Relaxed surfaces of TiAuMo2 (P4/mmm)

Miller indices refer to the conventional cell with roughly a = 3.2 Å, c = 25.0 Å. A slab's termination, or an adsorbate's site, needn't be the most stable one. Unless it was free, the lattice is the bulk crystal's, which may come from another functional.

A (001) slab (8 Au, 16 Mo and 8 Ti atoms), relaxed in r2SCAN with the first 26 atoms held:
32
Lattice="3.191 0 0 0 3.191 0 0 0 63.4687" pbc="T T F"
Au 0 0 12.218
Ti 1.595 1.595 13.726
Mo 0 0 15.293
Mo 1.595 1.595 16.794
Mo 0 0 18.429
Mo 1.595 1.595 19.91
Ti 0 0 21.532
Mo 1.595 1.595 23.155
Mo 0 0 24.636
Mo 1.595 1.595 26.271
Mo 0 0 27.772
Ti 1.595 1.595 29.338
Au 0 0 30.846
Au 1.595 1.595 32.622
Ti 0 0 34.168
Au 1.595 1.595 35.715
Au 0 0 37.49
Ti 1.595 1.595 38.999
Mo 0 0 40.565
Mo 1.595 1.595 42.066
Mo 0 0 43.701
Mo 1.595 1.595 45.182
Ti 0 0 46.805
Mo 1.595 1.595 48.427
Mo 0 0 49.908
Mo 1.595 1.595 51.543
Au 1.595 1.595 7.174
Ti 0 0 8.828
Au 1.595 1.595 10.394
Mo 0 0 53.04
Ti 1.595 1.595 54.62
Au 0 0 56.2
